Relaxed structures from a DFT study of C on B's site beside a vacancy of N in free-standing monolayer h-BN

They can include metastable forms and reference structures, such as a clean host or a free molecule. Learned potentials proposed many of the starting structures, and made any amorphous part.

A slab (B80CN80, charge +2), relaxed in rev-vdW-DF2:
161
Lattice="22.5838 0 0 -11.2919 19.5581 0 0 0 16" pbc="T T F"
B 5.015 -0.001 7.991
B 7.526 0.001 7.993
B 10.037 0.001 7.999
B 12.547 0.001 8.007
B 15.058 0.001 8.012
B 17.569 -0.001 8.013
N 2.491 1.433 7.997
N 5.01 1.446 7.994
N 7.523 1.449 7.996
N 10.035 1.449 8.002
N 12.548 1.449 8.009
N 15.061 1.449 8.013
N 17.574 1.446 8.014
N 20.093 1.433 8.01
B 1.379 2.234 8
B 3.793 2.184 7.996
B 6.283 2.177 7.996
B 8.786 2.175 8
B 11.292 2.174 8.007
B 13.798 2.175 8.012
B 16.301 2.177 8.014
B 18.791 2.184 8.012
B 21.205 2.234 8.007
N -1.232 3.605 8.007
N 1.232 3.605 8.002
N 3.759 3.617 7.999
N 6.271 3.62 7.999
N 8.781 3.621 8.003
N 11.292 3.621 8.008
N 13.802 3.621 8.012
N 16.313 3.62 8.013
N 18.824 3.617 8.011
B 7.535 4.349 8.002
B 10.039 4.347 8.006
B 12.544 4.347 8.01
B 15.048 4.349 8.012
B 0 4.375 8.004
B 2.534 4.361 8.001
B 5.033 4.354 8
B 17.55 4.354 8.011
B 20.05 4.361 8.008
N -2.506 5.787 8.007
N 0 5.789 8.004
N 2.506 5.787 8.002
N 5.018 5.792 8.002
N 7.528 5.793 8.004
N 10.037 5.793 8.007
N 12.546 5.793 8.009
N 15.056 5.793 8.01
N 17.565 5.792 8.009
B -1.261 6.531 8.004
B 1.261 6.531 8.003
B 3.774 6.525 8.002
B 6.281 6.522 8.003
B 8.787 6.519 8.006
B 11.292 6.518 8.008
B 13.797 6.519 8.008
B 16.303 6.522 8.008
B 18.809 6.525 8.006
N -3.765 7.964 8.002
N -1.256 7.964 8.002
N 1.255 7.964 8.002
N 3.765 7.964 8.002
N 6.274 7.966 8.004
N 8.783 7.966 8.006
N 11.292 7.965 8.006
N 13.801 7.966 8.005
N 16.31 7.966 8.003
B -2.514 8.697 8
B 0 8.698 8
B 2.514 8.697 8.002
B 5.024 8.694 8.003
B 7.532 8.691 8.005
B 10.039 8.688 8.006
B 12.545 8.688 8.004
B 15.052 8.691 8.002
B 17.559 8.694 8
N -5.021 10.14 7.995
N -2.511 10.14 7.996
N 0 10.139 7.998
N 2.511 10.14 8.001
N 5.021 10.14 8.004
N 7.529 10.139 8.005
N 10.038 10.138 8.004
N 12.546 10.138 8.001
N 15.054 10.139 7.997
B -3.768 10.867 7.993
B -1.256 10.868 7.995
B 1.256 10.868 7.999
B 3.768 10.867 8.002
B 6.277 10.864 8.005
B 8.784 10.859 8.005
B 11.292 10.856 8.001
B 13.8 10.859 7.997
B 16.307 10.864 7.994
N -6.278 12.316 7.99
N -3.768 12.316 7.99
N -1.256 12.315 7.993
N 1.256 12.315 7.998
N 3.768 12.316 8.003
N 6.278 12.316 8.006
N 8.785 12.312 8.005
N 11.292 12.311 7.999
N 13.799 12.312 7.993
B -5.023 13.038 7.988
B -2.512 13.04 7.99
B 0 13.041 7.995
B 2.512 13.04 8.001
B 5.023 13.038 8.006
B 7.532 13.034 8.006
B 10.037 13.024 8.002
B 12.546 13.024 7.995
B 15.052 13.034 7.99
N -7.539 14.493 7.988
N -5.028 14.491 7.986
N -2.514 14.49 7.989
N 0 14.49 7.995
N 2.514 14.49 8.002
N 5.028 14.491 8.008
N 7.538 14.493 8.008
N 10.04 14.484 8.002
N 12.544 14.484 7.994
B -6.279 15.208 7.986
B -3.768 15.212 7.987
B -1.256 15.213 7.992
B 1.256 15.213 8
B 3.768 15.212 8.006
B 6.279 15.208 8.009
B 8.789 15.203 8.006
B 11.292 15.181 7.998
B 13.795 15.203 7.99
N -8.805 16.676 7.991
N -6.291 16.667 7.987
N -3.775 16.665 7.988
N -1.258 16.664 7.994
N 1.258 16.664 8.002
N 3.775 16.665 8.009
N 6.291 16.667 8.011
N 8.805 16.676 8.007
N 11.292 16.655 7.999
B -7.535 17.376 7.989
B -5.023 17.384 7.988
B -2.512 17.386 7.992
B 0 17.386 7.999
B 2.512 17.386 8.007
B 5.023 17.384 8.011
B 7.535 17.376 8.01
B 10.057 17.358 8.004
B 12.527 17.358 7.995
N -7.565 18.838 7.991
N -5.037 18.837 7.99
N -2.517 18.836 7.994
N 0 18.835 8.002
N 2.517 18.836 8.009
N 5.037 18.837 8.013
N 7.565 18.838 8.011
N -10.121 18.875 7.997
N 10.121 18.875 8.005
C 11.292 19.542 8.002
B -8.789 19.551 7.995
B 8.789 19.551 8.009

A slab (B80CN80, charge +1, net moment 1 μB), relaxed in rev-vdW-DF2:
161
Lattice="22.5838 0 0 -11.2919 19.5581 0 0 0 16" pbc="T T F"
B 4.97 0.008 7.919
B 7.5 0.005 7.899
B 10.028 0.004 7.891
B 12.556 0.004 7.893
B 15.085 0.005 7.902
B 17.614 0.008 7.92
N 10.026 1.45 7.888
N 12.559 1.45 7.89
N 2.357 1.457 7.901
N 4.943 1.452 7.901
N 7.49 1.451 7.892
N 15.094 1.451 7.897
N 17.641 1.452 7.906
N 20.227 1.457 7.903
B -1.107 2.229 7.871
B 1.108 2.229 7.87
B 3.679 2.177 7.894
B 6.228 2.171 7.893
B 8.762 2.169 7.888
B 11.292 2.168 7.888
B 13.822 2.169 7.893
B 16.356 2.171 7.899
B 18.905 2.177 7.898
N -1.223 3.648 7.894
N 1.224 3.648 7.892
N 3.724 3.618 7.889
N 6.244 3.615 7.888
N 8.767 3.614 7.886
N 11.292 3.614 7.888
N 13.817 3.614 7.892
N 16.34 3.615 7.895
N 18.861 3.618 7.894
B 4.996 4.343 7.89
B 7.512 4.337 7.887
B 10.032 4.335 7.888
B 12.553 4.335 7.891
B 15.072 4.337 7.894
B 17.588 4.343 7.896
B -2.494 4.366 7.9
B 0 4.414 7.895
B 2.495 4.366 7.896
N -2.499 5.808 7.906
N 0 5.836 7.905
N 2.499 5.808 7.903
N 5.003 5.789 7.895
N 7.516 5.783 7.89
N 10.033 5.781 7.89
N 12.551 5.781 7.893
N 15.068 5.783 7.896
N 17.581 5.789 7.9
B -3.759 6.529 7.905
B 3.759 6.529 7.902
B 6.265 6.512 7.895
B 8.777 6.505 7.891
B 11.292 6.502 7.893
B 13.807 6.505 7.896
B 16.32 6.512 7.9
B -1.258 6.553 7.908
B 1.258 6.553 7.908
N 11.292 7.95 7.897
N -3.76 7.974 7.908
N -1.255 7.992 7.913
N 1.256 7.992 7.913
N 3.761 7.974 7.907
N 6.267 7.96 7.9
N 8.778 7.952 7.896
N 13.806 7.952 7.9
N 16.317 7.96 7.904
B -5.017 8.694 7.908
B -2.512 8.711 7.912
B 0 8.717 7.914
B 2.513 8.711 7.912
B 5.018 8.694 7.906
B 7.525 8.679 7.9
B 10.036 8.671 7.898
B 12.548 8.671 7.901
B 15.06 8.679 7.904
N -5.018 10.142 7.911
N 5.018 10.142 7.909
N 7.525 10.128 7.904
N 10.036 10.12 7.903
N 12.548 10.12 7.906
N 15.059 10.128 7.909
N -2.511 10.157 7.913
N 0 10.161 7.915
N 2.511 10.157 7.914
B 8.781 10.843 7.906
B 11.292 10.837 7.908
B 13.803 10.843 7.91
B -3.767 10.876 7.912
B -1.256 10.884 7.913
B 1.257 10.884 7.914
B 3.767 10.876 7.912
B 6.274 10.859 7.909
B 16.31 10.859 7.912
N -6.275 12.31 7.917
N -3.768 12.325 7.913
N -1.257 12.332 7.911
N 1.257 12.332 7.912
N 3.769 12.325 7.913
N 6.275 12.31 7.912
N 8.781 12.293 7.913
N 11.292 12.287 7.916
N 13.803 12.293 7.918
B -5.024 13.043 7.917
B 5.024 13.043 7.914
B 7.53 13.022 7.916
B 10.036 13.001 7.919
B 12.548 13.001 7.922
B 15.055 13.022 7.922
B -2.513 13.053 7.912
B 0 13.056 7.91
B 2.514 13.053 7.911
N -7.534 14.476 7.93
N -5.03 14.496 7.92
N -2.517 14.503 7.91
N 0 14.505 7.905
N 2.517 14.503 7.908
N 5.031 14.496 7.916
N 7.534 14.476 7.924
N 10.037 14.454 7.931
N 12.548 14.454 7.935
B 11.292 15.148 7.944
B -6.285 15.212 7.929
B -3.774 15.223 7.915
B -1.258 15.227 7.905
B 1.259 15.227 7.904
B 3.774 15.223 7.912
B 6.285 15.212 7.924
B 8.787 15.18 7.934
B 13.798 15.18 7.939
N 8.8 16.64 7.949
N -6.302 16.67 7.936
N -3.784 16.675 7.912
N -1.262 16.676 7.9
N 1.262 16.676 7.9
N 3.785 16.675 7.911
N 6.303 16.67 7.931
B -5.041 17.394 7.921
B -2.522 17.396 7.903
B 0 17.396 7.897
B 2.522 17.396 7.902
B 5.041 17.394 7.919
B 7.555 17.384 7.948
N -5.063 18.845 7.912
N -2.531 18.844 7.896
N 0 18.843 7.892
N 2.531 18.844 7.898
N 5.064 18.845 7.913
B 2.445 0.016 7.971
B 20.139 0.016 7.971
N -8.799 16.64 7.954
N 11.292 16.605 7.971
B 10.054 17.309 7.976
B 12.53 17.309 7.978
B -7.554 17.384 7.951
N -10.115 18.79 8.038
N -7.602 18.847 7.952
N 7.602 18.847 7.951
N 10.115 18.79 8.037
C 11.292 19.412 8.13

A slab (B80CN80), relaxed in rev-vdW-DF2:
161
Lattice="22.5838 0 0 -11.2919 19.5581 0 0 0 16" pbc="T T F"
N 2.308 1.447 7.644
N 7.477 1.449 7.648
N 10.022 1.449 7.641
N 12.562 1.449 7.639
N 15.107 1.448 7.644
N 20.277 1.446 7.641
B -0.991 2.207 7.576
B 0.992 2.207 7.58
B 3.626 2.16 7.638
B 6.202 2.163 7.644
B 8.751 2.164 7.639
B 11.292 2.165 7.636
B 13.833 2.164 7.634
B 16.382 2.163 7.636
B 18.958 2.16 7.631
N 3.707 3.61 7.642
N 6.231 3.61 7.638
N 8.761 3.611 7.639
N 11.292 3.612 7.636
N 13.823 3.611 7.629
N 16.352 3.61 7.622
N 18.877 3.61 7.625
B 10.027 4.33 7.649
B 12.557 4.33 7.643
B 15.085 4.33 7.634
B 17.609 4.331 7.633
B 4.944 0.005 7.723
B 7.486 0.003 7.679
B 10.024 0.002 7.666
B 12.56 0.002 7.667
B 15.099 0.003 7.682
B 17.641 0.005 7.726
N 4.917 1.449 7.659
N 17.667 1.448 7.655
N -1.214 3.647 7.683
N 1.213 3.647 7.692
B 4.974 4.331 7.654
B 7.499 4.33 7.65
B -2.472 4.352 7.677
B 0 4.413 7.702
B 2.472 4.352 7.693
N -2.494 5.807 7.703
N 0 5.846 7.729
N 2.494 5.807 7.723
N 4.995 5.784 7.69
N 7.51 5.779 7.681
N 10.031 5.778 7.678
N 12.553 5.778 7.67
N 15.073 5.78 7.658
N 17.589 5.784 7.662
B -3.749 6.523 7.693
B 3.749 6.523 7.72
B 6.255 6.506 7.705
B 8.772 6.5 7.702
B 11.292 6.499 7.696
B 13.812 6.5 7.684
B 16.329 6.506 7.676
B -1.255 6.553 7.726
B 1.255 6.552 7.738
N 8.776 7.949 7.749
N 11.292 7.947 7.744
N 13.808 7.95 7.727
N -3.758 7.975 7.717
N -1.255 7.998 7.74
N 3.758 7.974 7.748
N 6.264 7.957 7.747
N 16.32 7.957 7.713
B -5.014 8.692 7.728
B -2.511 8.712 7.737
B 15.063 8.677 7.74
N -1.263 16.678 7.728
N 1.263 16.678 7.734
B -2.527 17.397 7.721
B 0 17.397 7.712
B 2.527 17.397 7.73
N -5.074 18.845 7.717
N -2.536 18.844 7.685
N 0 18.844 7.679
N 2.536 18.844 7.69
N 5.074 18.845 7.724
N 1.255 7.998 7.753
B 0 8.719 7.753
B 2.51 8.712 7.761
B 5.014 8.692 7.763
B 7.521 8.677 7.77
B 10.034 8.67 7.773
B 12.55 8.67 7.761
N -5.018 10.143 7.757
N 5.017 10.143 7.794
N 7.524 10.127 7.813
N 10.035 10.119 7.824
N 12.549 10.119 7.812
N 15.06 10.127 7.782
N -2.511 10.161 7.753
N 0 10.167 7.763
N 2.511 10.161 7.777
B 8.78 10.845 7.841
B 11.292 10.839 7.845
B 13.803 10.845 7.819
B -3.767 10.879 7.763
B -1.257 10.887 7.762
B 1.256 10.887 7.775
B 3.767 10.878 7.794
B 6.273 10.861 7.819
B 16.31 10.861 7.784
N -6.276 12.312 7.811
N -3.77 12.329 7.777
N -1.257 12.336 7.768
N 1.257 12.336 7.78
N 3.769 12.328 7.807
N 6.276 12.312 7.844
B -5.026 13.048 7.798
B 5.026 13.048 7.829
B 15.052 13.03 7.846
B -2.515 13.057 7.771
B 0 13.06 7.771
B 2.515 13.057 7.792
N -5.033 14.499 7.803
N -2.518 14.506 7.767
N 0 14.508 7.762
N 2.518 14.506 7.784
N 5.033 14.499 7.83
B -6.291 15.22 7.832
B -3.778 15.227 7.776
B -1.26 15.23 7.753
B 1.26 15.23 7.761
B 3.778 15.227 7.796
N -6.307 16.673 7.823
N -3.788 16.676 7.755
N 3.788 16.676 7.77
N 6.307 16.673 7.841
B -5.051 17.397 7.765
B 5.051 17.397 7.779
N -7.615 18.849 7.822
N 7.615 18.849 7.829
B 2.401 0.018 7.872
B 20.183 0.019 7.875
N 8.781 12.294 7.88
N 11.292 12.287 7.893
N 13.802 12.294 7.858
B 7.532 13.029 7.874
B 10.037 13.009 7.908
B 12.547 13.009 7.897
N -7.537 14.481 7.864
N 7.537 14.481 7.888
N 10.037 14.457 7.945
N 12.547 14.457 7.935
B 6.291 15.22 7.855
B 8.792 15.195 7.921
B 13.791 15.195 7.905
N -8.807 16.648 7.913
N 8.807 16.648 7.926
B -7.568 17.396 7.862
B 7.568 17.396 7.874
B 11.292 15.165 7.973
N 11.292 16.608 8.029
B 10.065 17.344 8.002
B 12.52 17.343 7.997
N -10.123 18.802 8.112
N 10.124 18.803 8.115
C 11.293 19.481 8.424

A slab (B80CN80, charge -1, net moment 1 μB), relaxed in r2SCAN+rVV10:
161
Lattice="22.4948 0 0 -11.2474 19.4811 0 0 0 16" pbc="T T F"
B 15.042 0.003 7.547
B 17.563 0 7.528
N 6.241 12.248 7.526
N 8.744 12.231 7.532
B 9.995 12.946 7.54
B 4.994 12.982 7.521
B 7.492 12.956 7.508
N 2.495 14.447 7.528
N 4.994 14.424 7.488
N 7.487 14.392 7.475
N 9.991 14.381 7.518
B 6.246 15.135 7.471
B 8.737 15.099 7.484
B 1.245 15.172 7.543
B 3.75 15.16 7.5
N 8.733 16.528 7.472
N 1.249 16.614 7.535
N 3.757 16.603 7.494
N 6.252 16.575 7.462
B 9.985 17.213 7.534
B 2.509 17.329 7.521
B 5.017 17.32 7.484
B 7.506 17.287 7.471
N 7.532 18.721 7.493
N 2.523 18.77 7.54
N 5.04 18.762 7.508
B 8.792 19.433 7.535
B 4.914 0.022 7.63
B 7.454 0.013 7.61
B 9.986 0.008 7.589
B 12.515 0.005 7.568
N 9.994 1.448 7.607
N 12.53 1.444 7.597
N 15.076 1.441 7.596
N 17.653 1.435 7.605
N 20.286 1.353 7.589
N 4.915 1.46 7.647
N 7.459 1.452 7.624
B 16.374 2.147 7.637
B 6.187 2.167 7.645
B 8.728 2.161 7.625
B 11.265 2.157 7.615
B 13.809 2.153 7.616
N 8.74 3.601 7.642
N 11.267 3.597 7.639
B 10.005 4.312 7.645
B 8.748 6.472 7.65
N 8.751 7.915 7.634
N 11.261 7.911 7.649
B 7.496 8.637 7.625
B 10.005 8.629 7.627
N 4.994 10.1 7.61
N 7.496 10.08 7.586
N 10.002 10.072 7.599
N 12.508 10.075 7.638
B 3.745 10.831 7.608
B 6.244 10.807 7.572
B 8.748 10.792 7.571
B 11.254 10.79 7.604
B 13.757 10.801 7.649
N 11.25 12.232 7.579
N 13.749 12.247 7.629
N -1.259 12.3 7.648
N 1.243 12.293 7.605
N 3.743 12.274 7.557
B -2.512 13.016 7.641
B -0.008 13.014 7.608
B 2.495 13.004 7.561
B 12.498 12.958 7.598
B 14.988 12.99 7.639
N -7.519 14.439 7.627
N 12.493 14.398 7.591
N -5.023 14.456 7.63
N -2.517 14.46 7.609
N -0.01 14.458 7.573
B 11.24 15.098 7.56
B -6.278 15.176 7.627
B -3.773 15.179 7.613
B -1.264 15.177 7.584
B 13.722 15.156 7.614
N 11.234 16.527 7.577
N -8.796 16.607 7.624
N -6.296 16.623 7.624
N -3.782 16.622 7.602
N -1.265 16.62 7.572
B -7.558 17.349 7.63
B -5.043 17.342 7.613
B -2.524 17.338 7.588
B -0.006 17.334 7.557
B 12.435 17.314 7.624
N 9.993 18.62 7.575
N -7.602 18.793 7.636
N -5.059 18.783 7.614
N -2.527 18.778 7.592
N 0 18.774 7.567
B 2.365 0.054 7.651
B -0.54 1.442 7.705
N 2.339 1.49 7.654
B 19.008 2.143 7.701
B 3.632 2.181 7.678
B 1.028 2.265 7.723
N 3.698 3.621 7.725
N 6.216 3.607 7.663
N 13.797 3.593 7.654
N 16.331 3.587 7.704
B 4.956 4.327 7.702
B 7.478 4.317 7.657
B 12.534 4.307 7.655
B 15.069 4.302 7.695
N 15.039 5.748 7.725
N 4.983 5.773 7.718
N 7.491 5.76 7.662
N 10.006 5.754 7.652
N 12.524 5.75 7.671
B 6.235 6.482 7.679
B 11.266 6.467 7.658
B 13.784 6.465 7.696
N 6.243 7.927 7.656
N 13.769 7.913 7.691
N 3.744 7.952 7.721
B 12.516 8.63 7.659
B 15.021 8.637 7.71
B 2.495 8.682 7.732
B 4.992 8.656 7.661
N -4.997 10.114 7.723
N -2.503 10.137 7.745
N -0.003 10.142 7.723
N 2.496 10.126 7.664
N 15.007 10.087 7.684
B -6.246 10.825 7.688
B -3.753 10.846 7.711
B 1.245 10.85 7.663
B -1.255 10.855 7.706
N -6.256 12.275 7.66
N -3.761 12.293 7.666
B -5.013 13.009 7.652
N -10.137 18.771 7.669
C 11.1 19.419 7.69
B 17.608 4.29 7.815
B 2.45 4.355 7.849
N 17.545 5.753 7.849
B 3.732 6.504 7.767
B 16.297 6.467 7.777
N 16.27 7.923 7.757
N -3.737 7.958 7.83
N 1.251 7.983 7.813
B -4.983 8.662 7.769
B -2.495 8.69 7.822
B -0.001 8.697 7.809
N 18.867 3.579 7.895
N 2.49 5.805 7.86
B -3.71 6.501 7.901
B 1.24 6.536 7.901
N -1.247 7.992 7.883
N 1.207 3.668 7.951
N -2.475 5.817 8.028
N 0.008 5.851 8.032
B -1.241 6.544 7.999
B -2.389 4.341 8.188
B -0.046 4.392 8.212
N -1.205 3.719 8.538

A slab (B80CN80, charge -1, net moment 1 μB), relaxed in rev-vdW-DF2:
161
Lattice="22.5838 0 0 -11.2919 19.5581 0 0 0 16" pbc="T T F"
N 3.758 12.323 7.544
N 6.266 12.297 7.54
B 5.014 13.034 7.535
B 7.522 13.008 7.54
B 2.505 13.055 7.546
N 2.505 14.504 7.54
N 5.013 14.481 7.528
N 7.517 14.451 7.532
B 3.764 15.22 7.535
B 6.271 15.195 7.528
B 8.772 15.161 7.547
N 6.276 16.64 7.529
N 8.767 16.595 7.548
N 3.771 16.668 7.542
B 5.036 17.388 7.54
B 7.535 17.355 7.541
B 4.934 0.021 7.63
B 7.483 0.012 7.618
B 10.025 0.008 7.611
B 12.564 0.005 7.6
B 15.1 0.002 7.583
N 12.579 1.45 7.62
N 15.134 1.446 7.615
N 17.72 1.439 7.617
N 20.363 1.359 7.593
N 2.348 1.494 7.636
N 4.934 1.465 7.636
N 7.488 1.457 7.628
N 10.033 1.453 7.625
B 6.212 2.174 7.634
B 8.762 2.169 7.629
B 11.309 2.165 7.628
B 13.862 2.161 7.628
B 16.437 2.154 7.64
N 6.242 3.621 7.636
N 8.775 3.615 7.633
N 11.311 3.611 7.636
N 13.851 3.607 7.645
B 7.508 4.334 7.632
B 10.044 4.329 7.632
B 12.583 4.324 7.642
N 7.521 5.782 7.626
N 10.046 5.776 7.626
N 12.573 5.773 7.64
B 6.26 6.508 7.63
B 8.783 6.498 7.618
B 11.311 6.493 7.626
N 8.785 7.946 7.601
N 11.305 7.942 7.613
N 13.823 7.944 7.639
N 3.759 7.982 7.646
N 6.269 7.958 7.609
B 2.505 8.716 7.649
B 5.012 8.69 7.607
B 7.526 8.672 7.592
B 10.045 8.664 7.597
B 12.565 8.664 7.616
B 15.08 8.672 7.647
N 5.014 10.14 7.573
N 7.526 10.12 7.569
N 10.042 10.112 7.58
N 12.557 10.115 7.599
N 15.066 10.127 7.62
N -5.017 10.153 7.642
N -0.004 10.181 7.635
N 2.506 10.166 7.596
B 8.783 10.835 7.566
B 11.299 10.834 7.584
B 13.811 10.845 7.603
B -6.271 10.868 7.619
B -3.768 10.888 7.629
B -1.26 10.897 7.624
B 1.25 10.892 7.594
B 3.76 10.874 7.568
B 6.269 10.85 7.559
N -6.281 12.323 7.6
N -3.776 12.341 7.596
N -1.265 12.348 7.583
N 1.248 12.342 7.561
N 8.779 12.281 7.552
N 11.294 12.281 7.578
N 13.803 12.296 7.594
B 10.035 12.999 7.564
B 12.547 13.011 7.59
B 15.047 13.042 7.598
B -5.032 13.06 7.594
B -2.522 13.067 7.583
B -0.008 13.066 7.565
N 10.03 14.44 7.567
N -7.549 14.497 7.604
N -5.043 14.512 7.591
N -2.527 14.517 7.574
N -0.01 14.515 7.557
N 12.542 14.456 7.603
B -6.303 15.236 7.603
B -3.788 15.239 7.586
B -1.269 15.237 7.569
B 1.25 15.232 7.552
B 11.285 15.161 7.601
B 13.776 15.218 7.615
N 11.279 16.595 7.632
N -8.83 16.674 7.637
N -6.32 16.688 7.615
N -3.796 16.687 7.594
N -1.27 16.685 7.578
N 1.253 16.679 7.562
B 10.024 17.285 7.601
B -7.588 17.417 7.633
B -5.063 17.41 7.609
B -2.534 17.406 7.593
B -0.006 17.402 7.579
B 2.519 17.397 7.56
N 10.033 18.698 7.634
N -0.001 18.848 7.597
N 2.532 18.843 7.58
N 5.059 18.835 7.555
N 7.561 18.794 7.551
N -7.631 18.867 7.64
N -5.078 18.857 7.618
N -2.537 18.852 7.608
B 8.826 19.509 7.577
B 6.339 19.556 7.567
B 2.375 0.053 7.657
B -0.538 1.449 7.704
B 19.08 2.147 7.691
B 3.647 2.188 7.65
B 1.031 2.266 7.685
N 3.714 3.634 7.674
N 16.395 3.601 7.683
B 4.977 4.344 7.655
B 15.127 4.319 7.67
N 5.003 5.796 7.658
N 15.098 5.771 7.682
B 3.747 6.53 7.69
B 13.838 6.491 7.653
B 16.361 6.493 7.72
N -3.752 7.989 7.744
N 1.255 8.013 7.713
N 16.334 7.954 7.687
B -5.003 8.696 7.689
B -2.505 8.723 7.729
B -0.001 8.731 7.711
N -2.513 10.176 7.655
B 12.485 17.386 7.658
N -10.176 18.848 7.7
C 11.146 19.503 7.731
B 17.675 4.308 7.776
B 2.461 4.372 7.777
N 2.5 5.827 7.772
N 17.614 5.776 7.791
B -3.726 6.528 7.828
B 1.246 6.561 7.803
N -1.252 8.022 7.783
N 18.939 3.595 7.857
N 1.214 3.683 7.88
N 0.008 5.874 7.936
B -1.245 6.57 7.907
N -2.484 5.84 7.953
B -2.404 4.362 8.126
B -0.036 4.414 8.132
N -1.204 3.748 8.472

A slab (B80CN80, charge -2), relaxed in rev-vdW-DF2:
161
Lattice="22.5838 0 0 -11.2919 19.5581 0 0 0 16" pbc="T T F"
N 10.03 14.442 7.316
N 7.514 14.451 7.334
B 8.772 15.172 7.305
B 11.287 15.178 7.331
N 8.763 16.6 7.29
N 11.284 16.6 7.323
B 10.025 17.312 7.318
B 7.536 17.363 7.347
N 6.264 12.296 7.444
N 8.777 12.281 7.407
N 11.294 12.282 7.418
B 5.014 13.034 7.442
B 7.521 13.012 7.391
B 10.034 13.007 7.376
B 12.548 13.019 7.415
N -7.544 14.496 7.443
N 5.011 14.48 7.398
N 12.546 14.459 7.374
B 3.765 15.22 7.426
B 6.27 15.199 7.358
B 13.778 15.225 7.408
N 6.271 16.641 7.361
N -8.82 16.674 7.419
N 3.769 16.667 7.436
B 5.037 17.39 7.424
B 12.491 17.403 7.398
N 10.029 18.706 7.373
N 7.557 18.798 7.413
B 15.102 0.001 7.548
B 17.636 0 7.507
N 7.524 10.12 7.545
N 10.04 10.113 7.523
N 12.556 10.117 7.538
B 8.781 10.839 7.49
B 11.298 10.839 7.491
B 13.811 10.849 7.524
B 6.267 10.85 7.525
N -6.279 12.323 7.51
N -3.773 12.34 7.539
N 1.249 12.34 7.536
N 3.757 12.321 7.497
N 13.804 12.298 7.465
B 15.048 13.045 7.47
B -5.03 13.06 7.509
B -2.52 13.065 7.527
B -0.007 13.064 7.524
B 2.505 13.054 7.493
N -5.037 14.51 7.485
N -2.524 14.515 7.5
N -0.009 14.513 7.491
N 2.504 14.502 7.456
B -6.299 15.237 7.468
B -3.784 15.238 7.495
B -1.267 15.236 7.497
B 1.251 15.231 7.474
N -6.311 16.685 7.482
N -3.79 16.685 7.507
N -1.267 16.683 7.507
N 1.253 16.678 7.484
B -7.582 17.419 7.478
B -5.059 17.409 7.518
B -2.531 17.405 7.527
B -0.004 17.401 7.515
B 2.52 17.397 7.482
N -10.154 18.846 7.464
N 2.531 18.842 7.531
N 5.056 18.835 7.485
N -7.617 18.863 7.54
B 8.836 19.517 7.452
C 11.162 19.535 7.473
B 2.376 0.048 7.569
B 4.935 0.018 7.598
B 7.484 0.01 7.599
B 10.026 0.007 7.59
B 12.565 0.004 7.573
N 12.578 1.449 7.628
N 15.132 1.444 7.623
N 17.718 1.439 7.63
N 20.357 1.362 7.608
N 10.034 1.452 7.642
B 13.865 2.159 7.65
N 8.783 7.948 7.643
N 11.303 7.944 7.628
N 13.822 7.946 7.647
B 7.522 8.672 7.628
B 10.043 8.667 7.598
B 12.564 8.667 7.604
B 15.08 8.674 7.638
N 5.012 10.139 7.594
N 15.066 10.129 7.574
N -5.017 10.155 7.613
N 2.506 10.165 7.644
B -6.27 10.87 7.564
B -3.766 10.888 7.598
B -1.259 10.896 7.622
B 1.251 10.89 7.615
B 3.759 10.872 7.576
N -1.263 12.347 7.551
N 0 18.847 7.557
N -5.071 18.854 7.568
N -2.533 18.851 7.569
B -0.468 1.409 7.652
N 2.352 1.487 7.714
N 4.936 1.461 7.685
N 7.489 1.455 7.658
B 19.101 2.143 7.74
B 6.206 2.17 7.701
B 8.76 2.167 7.672
B 11.309 2.164 7.656
B 16.443 2.151 7.667
N 8.772 3.614 7.708
N 11.309 3.611 7.689
N 13.849 3.606 7.69
N 16.393 3.6 7.731
B 7.501 4.331 7.734
B 10.041 4.328 7.7
B 12.584 4.323 7.693
B 15.131 4.316 7.717
N 7.518 5.782 7.732
N 10.044 5.777 7.694
N 12.571 5.774 7.69
N 15.096 5.773 7.726
B 8.779 6.498 7.692
B 11.309 6.494 7.673
B 13.839 6.492 7.689
N 6.266 7.959 7.695
N 16.333 7.957 7.695
B -5.002 8.698 7.687
B -2.504 8.723 7.75
B 5.008 8.688 7.687
N -2.512 10.178 7.65
N -0.003 10.182 7.668
B 1.008 2.248 7.844
B 3.635 2.178 7.756
N 3.707 3.63 7.848
N 6.238 3.618 7.75
B 4.964 4.337 7.809
B 17.684 4.303 7.835
N 4.999 5.794 7.82
N 17.612 5.779 7.833
B 6.253 6.505 7.751
B 16.364 6.492 7.752
N -3.754 7.995 7.758
N -1.252 8.027 7.842
N 1.254 8.016 7.835
N 3.757 7.982 7.773
B -0.001 8.73 7.785
B 2.502 8.714 7.752
N 18.938 3.597 7.942
B -3.724 6.53 7.858
B 3.738 6.525 7.862
B 2.439 4.358 7.995
N 2.496 5.827 7.981
N -2.489 5.851 8
B -1.247 6.57 7.996
B 1.24 6.559 7.975
N 1.201 3.674 8.124
N 0.003 5.88 8.104
B -2.404 4.374 8.262
B -0.065 4.41 8.365
N -1.246 3.778 8.71
